Relaxed structures: Hg0.375Cd0.125Mg0.5Te/CdTe on CdTe(110)

Each layer is strained to the substrate's lattice, and an alloy is one quasirandom cell.

Bulk Hg0.375Cd0.125Mg0.5Te, strained in its (110) plane (2 Cd, 6 Hg, 8 Mg and 16 Te atoms), relaxed in r2SCAN+rVV10:
32
Lattice="9.232 0 0 0 13.056 0 0 0 9.1334" pbc="T T T"
Te 2.332 4.937 1.138
Te 6.877 4.908 1.111
Hg 9.217 6.531 1.127
Mg 4.616 6.566 1.138
Te 2.312 11.392 1.129
Te 6.929 11.37 1.14
Hg 0.003 13.033 1.14
Hg 4.622 13.04 1.135
Te 4.626 1.62 3.449
Te 9.222 1.643 3.426
Hg 2.311 3.26 3.422
Cd 6.916 3.292 3.431
Te 4.649 8.145 3.434
Cd 2.315 9.769 3.445
Mg 6.923 9.784 3.428
Te 9.206 8.169 3.458
Te 6.925 4.928 5.747
Te 2.312 4.957 5.704
Mg 4.623 6.526 5.712
Mg 9.23 6.517 5.71
Te 2.337 11.425 5.741
Te 6.88 11.395 5.709
Mg 4.616 13.042 5.709
Hg 9.218 13.026 5.713
Te -0.001 8.199 7.945
Te 4.651 1.635 7.959
Te 9.215 1.657 7.994
Hg 2.32 3.259 7.986
Mg 6.924 3.261 7.991
Te 4.614 8.173 7.984
Mg 2.309 9.774 7.991
Mg 6.922 9.776 7.989

A superlattice of the two layers (36 Cd, 12 Hg, 16 Mg and 64 Te atoms), relaxed in r2SCAN:
128
Lattice="9.232 0 0 0 13.056 0 0 0 36.7308" pbc="T T T"
Te 2.34 4.933 1.135
Te 6.881 4.922 1.15
Hg 9.225 6.532 1.149
Mg 4.615 6.553 1.159
Te 2.311 11.403 1.161
Te 6.926 11.388 1.179
Hg 0 13.043 1.153
Hg 4.622 13.048 1.161
Te 9.226 1.652 3.441
Hg 2.317 3.273 3.436
Te 4.654 8.14 3.445
Te 4.626 1.625 3.481
Cd 6.916 3.293 3.458
Te 9.201 8.17 3.482
Cd 2.316 9.76 3.466
Mg 6.921 9.779 3.453
Te 2.315 4.978 5.715
Mg 4.631 6.535 5.729
Mg 9.224 6.519 5.728
Te 6.873 11.398 5.721
Mg 4.612 13.04 5.729
Hg 9.217 13.028 5.726
Te 6.925 4.939 5.768
Te 2.338 11.425 5.759
Te 4.657 1.642 7.967
Te 9.211 1.669 8.002
Hg 2.323 3.269 7.991
Mg 6.923 3.274 8.002
Te 4.615 8.174 7.994
Te 9.228 8.206 7.952
Mg 2.312 9.763 7.995
Mg 6.915 9.773 7.989
Te 2.339 4.946 10.28
Te 6.88 4.912 10.252
Hg 9.22 6.54 10.27
Mg 4.625 6.564 10.272
Te 2.313 11.386 10.261
Te 6.928 11.36 10.277
Hg 0.002 13.031 10.276
Hg 4.625 13.037 10.272
Te 4.626 1.618 12.59
Te 9.225 1.644 12.565
Hg 2.314 3.268 12.567
Cd 6.916 3.293 12.573
Te 4.654 8.141 12.566
Te 9.2 8.172 12.605
Cd 2.316 9.765 12.583
Mg 6.919 9.784 12.57
Te 2.313 4.976 14.846
Mg 4.63 6.534 14.847
Te 6.872 11.396 14.843
Mg 4.612 13.042 14.846
Te 6.925 4.94 14.883
Mg 9.224 6.523 14.855
Te 2.339 11.424 14.881
Hg 9.215 13.025 14.851
Te 4.655 1.639 17.087
Te 9.202 1.665 17.132
Hg 2.319 3.264 17.114
Mg 6.917 3.271 17.111
Te 4.616 8.197 17.09
Te 9.229 8.196 17.091
Mg 2.304 9.767 17.122
Mg 6.924 9.773 17.113
Te 2.311 4.913 19.426
Te 6.925 4.883 19.38
Cd 4.627 6.54 19.395
Cd 9.224 6.537 19.395
Te 2.31 11.404 19.377
Te 6.925 11.399 19.375
Cd 0.001 13.042 19.408
Cd 4.617 13.046 19.394
Te 0 1.626 21.714
Te 4.617 1.625 21.704
Cd 2.309 3.259 21.719
Cd 6.924 3.265 21.704
Te 0 8.16 21.712
Te 4.618 8.16 21.715
Cd 2.309 9.796 21.706
Cd 6.924 9.796 21.707
Cd 4.616 -0.001 24.019
Te 2.308 4.893 24.027
Te 6.924 4.891 24.019
Cd -0.001 6.526 24.022
Cd 4.617 6.526 24.024
Te 2.308 11.421 24.021
Te 6.924 11.421 24.022
Cd 0 13.055 24.025
Te 0 1.629 26.336
Te 4.616 1.628 26.333
Cd 2.308 3.261 26.337
Cd 6.924 3.263 26.332
Te 0 8.157 26.332
Te 4.616 8.156 26.336
Cd 2.309 9.79 26.332
Cd 6.924 9.791 26.333
Te 2.308 4.893 28.646
Te 6.924 4.892 28.644
Cd 0 6.526 28.643
Cd 4.616 6.527 28.648
Te 2.308 11.42 28.645
Te 6.924 11.419 28.646
Cd 0 13.053 28.646
Cd 4.616 13.054 28.645
Te 0 1.627 30.957
Te 4.616 1.626 30.957
Cd 2.308 3.26 30.955
Cd 6.923 3.26 30.955
Te 0 8.157 30.954
Te 4.616 8.155 30.962
Cd 2.308 9.79 30.957
Cd 6.923 9.79 30.959
Te 2.308 4.889 33.265
Te 6.923 4.888 33.267
Cd -0.001 6.519 33.26
Cd 4.616 6.523 33.273
Te 2.307 11.419 33.269
Te 6.922 11.419 33.272
Cd 4.614 13.052 33.271
Cd 9.231 13.053 33.271
Te -0.001 1.635 35.575
Te 4.616 1.629 35.579
Cd 2.307 3.265 35.585
Cd 6.924 3.266 35.588
Te 4.615 8.134 35.601
Te 9.23 8.163 35.56
Cd 2.316 9.784 35.576
Cd 6.914 9.788 35.58
